Relaxed structures from a DFT study of As in place of N at the 180° domain wall on (21-30) in wurtzite AlN

They can include metastable forms and reference structures, such as a clean host or a free molecule. Learned potentials proposed many of the starting structures, and made any amorphous part.

The defect with the wall at one place (Al108AsN107), relaxed in r2SCAN+rVV10:
216
Lattice="9.9454 0 0 0 8.2116 0 -0.0002 2.931 27.5021" pbc="T T T"
N 2.643 0.246 0.376
N 7.616 0.246 0.378
Al 4.556 0.256 0.382
Al 9.529 0.257 0.382
N 0.157 1.986 0.713
Al 2.071 1.974 0.717
N 5.128 1.986 0.714
Al 7.042 1.974 0.717
N 2.64 5.532 1.395
Al 4.558 5.534 1.403
N 7.612 5.532 1.395
Al 9.531 5.534 1.402
N 0.171 7.281 1.702
Al 2.055 7.276 1.697
N 5.142 7.281 1.706
Al 7.027 7.276 1.697
N 2.654 2.595 2.384
Al 4.542 2.592 2.379
N 7.626 2.595 2.383
Al 9.515 2.593 2.376
N 0.168 4.344 2.718
Al 2.058 4.35 2.715
N 5.14 4.344 2.721
Al 7.03 4.35 2.714
N 2.65 7.872 3.39
Al 4.544 7.873 3.395
N 7.621 7.872 3.389
Al 9.517 7.874 3.389
N 0.163 1.417 3.725
Al 2.06 1.416 3.731
N 5.135 1.417 3.731
Al 7.031 1.416 3.731
N 2.649 4.935 4.408
Al 4.544 4.934 4.41
N 7.622 4.935 4.407
Al 9.518 4.935 4.405
N 0.164 6.694 4.726
Al 2.061 6.696 4.737
N 5.135 6.693 4.738
Al 7.032 6.695 4.735
N 2.65 2.004 5.42
Al 4.545 2.003 5.42
N 7.622 2.004 5.418
Al 9.518 2.004 5.411
N 0.164 3.758 5.749
Al 2.06 3.761 5.757
N 5.136 3.76 5.757
Al 7.031 3.761 5.754
N 2.65 7.285 6.427
Al 4.545 7.283 6.428
N 7.621 7.284 6.423
Al 9.518 7.287 6.408
N 0.163 0.83 6.758
Al 2.06 0.83 6.769
N 5.135 0.828 6.771
Al 7.031 0.829 6.766
N 2.649 4.347 7.449
Al 4.545 4.346 7.446
N 7.621 4.348 7.444
Al 9.519 4.346 7.436
N 0.168 6.104 7.736
Al 2.063 6.107 7.775
N 5.133 6.106 7.774
Al 7.027 6.107 7.767
Al 9.518 1.424 8.443
N 2.649 1.42 8.461
Al 4.545 1.415 8.462
N 7.62 1.416 8.457
N 0.16 3.178 8.792
Al 2.056 3.177 8.804
N 5.135 3.173 8.798
Al 7.033 3.174 8.795
Al 9.521 6.701 9.399
N 2.649 6.695 9.464
Al 4.54 6.692 9.464
N 7.624 6.694 9.453
N 0.166 8.443 9.77
N 5.132 8.447 9.815
Al 7.027 8.446 9.803
Al 2.065 8.452 9.809
N 2.638 3.764 10.501
Al 4.534 3.758 10.488
N 7.63 3.76 10.489
Al 9.528 3.773 10.491
N 0.165 5.553 10.746
Al 2.073 5.533 10.839
N 5.141 5.511 10.799
Al 7.014 5.512 10.79
Al 9.526 9.04 11.441
N 2.646 9.034 11.506
Al 4.535 9.035 11.508
N 7.626 9.03 11.493
N 0.167 2.545 11.796
N 5.139 2.578 11.82
Al 7.012 2.571 11.812
Al 2.071 2.586 11.864
Al 9.407 6.274 12.315
N 2.767 6.135 12.488
Al 4.642 6.129 12.501
N 7.537 6.13 12.485
N 0.158 7.927 12.827
Al 2.068 7.849 12.863
N 5.138 7.899 12.887
Al 7.013 7.89 12.87
Al 9.408 2.865 13.504
N 2.764 3.111 13.546
N 7.543 3.09 13.541
Al 4.636 3.12 13.552
As 0.211 4.921 13.931
Al 2.477 4.933 13.902
N 5.156 4.922 13.895
Al 7.099 4.915 13.906
N 2.63 8.428 14.58
Al 4.515 8.444 14.593
N 7.639 8.407 14.578
Al 9.528 8.368 14.598
N 0.145 1.89 14.92
Al 7.026 1.933 14.912
Al 2.07 1.985 14.882
N 5.127 1.96 14.921
Al 4.681 5.546 15.63
N 2.789 5.564 15.625
N 7.496 5.516 15.673
Al 9.388 5.634 15.889
Al 2.079 7.245 15.937
N 5.131 7.313 15.941
Al 7.013 7.286 15.942
N 0.15 7.306 16.023
N 7.139 2.537 16.687
Al 0.234 2.607 16.678
N 2.159 2.607 16.666
Al 5.229 2.567 16.696
Al 2.787 4.325 17.022
N 4.711 4.306 17.05
Al 7.63 4.267 17.088
N 9.543 4.297 17.145
N 2.192 7.882 17.717
Al 5.217 7.879 17.73
N 7.143 7.866 17.726
Al 0.283 7.911 17.77
Al 2.749 9.635 18.009
N 4.634 9.625 18.036
Al 7.74 9.603 18.033
N 9.623 9.643 18.046
Al 0.27 4.925 18.75
N 2.165 4.934 18.695
Al 5.238 4.929 18.729
N 7.116 4.932 18.751
Al 2.757 6.694 19.038
N 4.644 6.685 19.049
Al 7.726 6.687 19.051
N 9.622 6.69 19.059
Al 0.268 10.225 19.736
N 2.163 10.217 19.715
Al 5.238 10.215 19.726
N 7.136 10.212 19.722
Al 2.751 3.76 20.06
N 4.643 3.755 20.072
Al 7.728 3.754 20.082
N 9.623 3.76 20.098
N 2.163 7.278 20.735
Al 5.241 7.278 20.74
N 7.136 7.278 20.742
Al 0.268 7.279 20.75
Al 2.752 9.039 21.065
N 4.65 9.036 21.071
Al 7.724 9.037 21.074
N 9.623 9.038 21.077
Al 0.269 4.348 21.772
N 2.164 4.35 21.751
Al 5.237 4.345 21.757
N 7.133 4.346 21.764
Al 2.754 6.107 22.086
N 4.65 6.104 22.087
Al 7.724 6.104 22.092
N 9.621 6.105 22.096
Al 0.266 9.626 22.768
N 2.164 9.626 22.76
Al 5.238 9.624 22.764
N 7.136 9.626 22.766
Al 2.755 3.173 23.096
N 4.649 3.17 23.102
Al 7.727 3.171 23.104
N 9.622 3.17 23.111
Al 0.268 6.694 23.78
N 2.164 6.691 23.776
Al 5.24 6.692 23.776
N 7.136 6.691 23.78
Al 2.755 8.448 24.107
N 4.65 8.448 24.113
Al 7.728 8.447 24.11
N 9.623 8.449 24.116
Al 0.27 3.758 24.798
N 2.16 3.764 24.786
Al 5.241 3.758 24.794
N 7.131 3.764 24.791
Al 2.757 5.516 25.128
N 4.646 5.513 25.123
Al 7.729 5.516 25.13
N 9.619 5.513 25.126
Al 0.272 9.044 25.809
N 2.157 9.039 25.798
Al 5.244 9.044 25.807
N 7.129 9.039 25.8
Al 2.742 10.786 26.103
N 4.66 10.787 26.112
Al 7.713 10.785 26.105
N 9.633 10.787 26.114
Al 0.257 6.135 26.791
N 2.171 6.123 26.793
Al 5.229 6.134 26.79
N 7.143 6.123 26.794
Al 2.743 7.852 27.123
N 4.656 7.863 27.129
Al 7.715 7.852 27.124
N 9.629 7.863 27.129

The defect with the wall at one place (Al108AsN107), relaxed in r2SCAN+rVV10:
216
Lattice="9.9454 0 0 0 8.2116 0 -0.0002 2.931 27.5021" pbc="T T T"
N 2.645 0.246 0.377
N 7.616 0.247 0.376
Al 4.558 0.257 0.382
Al 9.53 0.258 0.381
N 0.157 1.987 0.712
Al 2.071 1.974 0.717
N 5.129 1.987 0.713
Al 7.043 1.975 0.716
N 2.64 5.532 1.396
Al 4.559 5.534 1.403
N 7.612 5.533 1.394
Al 9.531 5.535 1.401
N 0.171 7.282 1.702
Al 2.055 7.276 1.697
N 5.143 7.282 1.706
Al 7.027 7.276 1.696
N 2.653 2.595 2.384
Al 4.542 2.593 2.379
N 7.626 2.596 2.383
Al 9.515 2.594 2.375
N 0.168 4.344 2.718
Al 2.058 4.35 2.715
N 5.14 4.344 2.721
Al 7.03 4.35 2.713
N 2.649 7.872 3.391
Al 4.543 7.873 3.396
N 7.62 7.872 3.389
Al 9.516 7.874 3.388
N 0.162 1.417 3.725
Al 2.059 1.416 3.731
N 5.134 1.417 3.731
Al 7.03 1.416 3.73
N 2.648 4.935 4.409
Al 4.543 4.934 4.411
N 7.621 4.935 4.407
Al 9.517 4.935 4.406
N 0.163 6.694 4.726
Al 2.06 6.695 4.738
N 5.134 6.693 4.739
Al 7.03 6.695 4.735
N 2.648 2.004 5.42
Al 4.544 2.002 5.42
N 7.62 2.004 5.418
Al 9.516 2.004 5.411
N 0.161 3.758 5.75
Al 2.058 3.761 5.758
N 5.133 3.76 5.758
Al 7.029 3.761 5.754
N 2.648 7.284 6.428
Al 4.543 7.282 6.429
N 7.619 7.284 6.423
Al 9.516 7.286 6.408
N 0.16 0.83 6.757
Al 2.058 0.83 6.77
N 5.132 0.827 6.771
Al 7.028 0.829 6.766
Al 4.542 4.345 7.448
N 7.618 4.347 7.444
Al 9.516 4.345 7.436
N 2.646 4.345 7.45
N 0.165 6.104 7.735
Al 2.06 6.106 7.776
N 5.13 6.105 7.776
Al 7.024 6.106 7.767
Al 9.515 1.423 8.443
N 2.646 1.418 8.461
Al 4.542 1.414 8.462
N 7.617 1.416 8.457
N 0.156 3.178 8.793
Al 2.052 3.175 8.806
N 5.131 3.172 8.8
Al 7.03 3.174 8.797
Al 9.516 6.7 9.398
N 2.646 6.692 9.467
Al 4.536 6.691 9.466
N 7.619 6.694 9.453
N 0.162 8.442 9.769
Al 2.061 8.45 9.809
N 5.128 8.446 9.814
Al 7.023 8.446 9.802
N 2.633 3.76 10.504
Al 4.529 3.757 10.49
N 7.625 3.76 10.491
Al 9.524 3.772 10.492
N 0.161 5.554 10.743
Al 2.069 5.53 10.842
N 5.134 5.51 10.803
Al 7.008 5.513 10.79
Al 9.521 9.04 11.44
N 2.641 9.029 11.506
Al 4.53 9.034 11.507
N 7.623 9.03 11.49
N 0.163 2.542 11.797
N 5.135 2.577 11.822
Al 7.009 2.57 11.815
Al 2.068 2.581 11.869
Al 9.4 6.274 12.311
N 2.759 6.129 12.498
Al 4.637 6.126 12.51
N 7.529 6.135 12.484
N 0.153 7.927 12.826
Al 2.064 7.846 12.864
N 5.134 7.901 12.886
Al 7.009 7.897 12.87
Al 9.405 2.864 13.502
N 7.531 3.086 13.543
N 2.759 3.098 13.552
Al 4.636 3.12 13.552
As 0.189 4.929 13.934
Al 2.461 4.918 13.904
N 5.144 4.926 13.909
Al 7.101 4.917 13.902
N 2.628 8.418 14.581
Al 4.518 8.436 14.591
N 7.63 8.417 14.576
Al 9.524 8.356 14.598
N 0.16 1.888 14.938
Al 2.055 1.979 14.913
N 5.137 1.965 14.951
Al 7.011 1.95 14.952
N 2.759 5.521 15.669
Al 4.624 5.526 15.661
N 7.532 5.519 15.677
Al 9.382 5.596 15.94
Al 2.072 7.241 15.934
N 5.12 7.295 15.936
Al 7.011 7.286 15.929
N 0.139 7.293 16.021
N 2.617 2.592 16.599
Al 4.534 2.601 16.605
N 7.626 2.581 16.6
Al 9.544 2.598 16.596
Al 2.071 4.336 16.951
N 5.126 4.311 16.982
Al 7.013 4.287 16.979
N 0.145 4.317 17.061
N 2.189 7.867 17.717
Al 5.222 7.889 17.718
N 7.141 7.871 17.712
Al 0.284 7.91 17.763
Al 2.737 9.603 18.05
N 4.649 9.617 18.049
Al 7.729 9.596 18.052
N 9.637 9.627 18.067
N 2.196 4.942 18.742
N 7.148 4.936 18.739
Al 0.285 4.938 18.804
Al 5.225 4.94 18.75
Al 2.772 6.688 19.04
N 4.655 6.694 19.045
Al 7.73 6.686 19.037
N 9.622 6.692 19.058
Al 0.274 10.226 19.732
N 2.163 10.221 19.725
Al 5.246 10.216 19.715
N 7.137 10.218 19.719
Al 2.766 3.76 20.063
N 4.653 3.753 20.071
Al 7.732 3.761 20.064
N 9.621 3.755 20.1
Al 0.273 7.287 20.75
N 2.169 7.284 20.735
Al 5.248 7.285 20.738
N 7.143 7.283 20.734
Al 2.758 9.04 21.073
N 4.655 9.041 21.07
Al 7.73 9.04 21.072
N 9.627 9.043 21.078
Al 0.274 4.347 21.776
N 2.169 4.348 21.755
Al 5.246 4.346 21.757
N 7.139 4.348 21.755
Al 2.757 6.108 22.084
N 4.655 6.106 22.083
Al 7.729 6.107 22.085
N 9.627 6.107 22.092
Al 0.27 9.627 22.769
N 2.168 9.629 22.764
Al 5.242 9.627 22.763
N 7.14 9.628 22.763
Al 2.759 3.175 23.099
N 4.654 3.173 23.102
Al 7.73 3.174 23.099
N 9.625 3.172 23.112
Al 0.271 6.695 23.778
N 2.168 6.693 23.775
Al 5.243 6.694 23.773
N 7.139 6.693 23.775
Al 2.759 8.449 24.108
N 4.654 8.45 24.112
Al 7.731 8.449 24.108
N 9.626 8.45 24.116
Al 0.273 3.76 24.799
N 2.162 3.766 24.788
Al 5.245 3.76 24.794
N 7.134 3.766 24.788
Al 2.76 5.517 25.128
N 4.649 5.515 25.121
Al 7.732 5.517 25.127
N 9.621 5.515 25.124
Al 0.274 9.045 25.809
N 2.159 9.04 25.799
Al 5.247 9.045 25.807
N 7.131 9.039 25.798
Al 2.744 10.787 26.104
N 4.662 10.788 26.111
Al 7.715 10.787 26.103
N 9.634 10.788 26.113
Al 0.259 6.136 26.79
N 2.173 6.123 26.792
Al 5.231 6.136 26.789
N 7.144 6.123 26.792
Al 2.745 7.853 27.124
N 4.658 7.864 27.129
Al 7.716 7.853 27.123
N 9.63 7.864 27.129
